Relaxed structures: Fm-3m Ir(111) on Cmcm Al2TiO5(010)

11 cells of Ir(111) on 2 of Al2TiO5(010), with [2-31] along [100]; the film is strained by +2.2% and −3.2% in the plane and +0.3% along its normal. The learned potential PET-MAD placed the film on the substrate, for up to three pairs of terminations. DFT then relaxed up to 6 Å on each side of the interface, with the rest of the substrate held and the rest of the film rigid, and the same atoms of each slab alone.

The strained slab of Fm-3m Ir(111) alone (Ir66), relaxed in r2SCAN+rVV10:
66
Lattice="7.1802 0 0 0 9.6411 0 0 0 24" pbc="T T F"
Ir 1.207 0.204 6.527
Ir 5.777 1.08 6.527
Ir 3.166 1.957 6.527
Ir 0.555 2.833 6.527
Ir 5.124 3.709 6.527
Ir 2.513 4.586 6.527
Ir 7.082 5.462 6.527
Ir 4.471 6.339 6.527
Ir 1.86 7.215 6.527
Ir 6.429 8.092 6.527
Ir 3.818 8.968 6.527
Ir 2.74 0.465 8.691
Ir 0.129 1.341 8.691
Ir 4.698 2.218 8.691
Ir 2.087 3.094 8.691
Ir 6.656 3.971 8.691
Ir 4.045 4.847 8.691
Ir 1.434 5.724 8.691
Ir 6.004 6.6 8.691
Ir 3.393 7.477 8.691
Ir 0.782 8.353 8.691
Ir 5.351 9.23 8.691
Ir 4.285 0.743 10.905
Ir 1.674 1.62 10.905
Ir 6.244 2.496 10.905
Ir 3.632 3.373 10.905
Ir 1.022 4.249 10.905
Ir 5.591 5.125 10.905
Ir 2.98 6.002 10.905
Ir 0.369 6.878 10.905
Ir 4.938 7.755 10.905
Ir 2.327 8.631 10.905
Ir 6.896 9.508 10.905
Ir 1.235 0.13 13.12
Ir 5.804 1.006 13.12
Ir 3.193 1.883 13.12
Ir 0.582 2.76 13.12
Ir 5.151 3.636 13.12
Ir 2.54 4.512 13.12
Ir 7.11 5.389 13.12
Ir 4.499 6.265 13.12
Ir 1.887 7.142 13.12
Ir 6.457 8.018 13.12
Ir 3.846 8.895 13.12
Ir 2.77 0.398 15.321
Ir 0.159 1.275 15.321
Ir 4.728 2.151 15.321
Ir 2.117 3.028 15.321
Ir 6.686 3.904 15.321
Ir 4.075 4.78 15.321
Ir 1.464 5.657 15.321
Ir 6.034 6.533 15.321
Ir 3.423 7.41 15.321
Ir 0.812 8.286 15.321
Ir 5.381 9.163 15.321
Ir 4.3 0.663 17.49
Ir 1.689 1.54 17.49
Ir 6.258 2.416 17.49
Ir 3.647 3.293 17.49
Ir 1.036 4.169 17.49
Ir 5.606 5.046 17.49
Ir 2.995 5.922 17.49
Ir 0.384 6.799 17.49
Ir 4.953 7.675 17.49
Ir 2.342 8.552 17.49
Ir 6.911 9.428 17.49
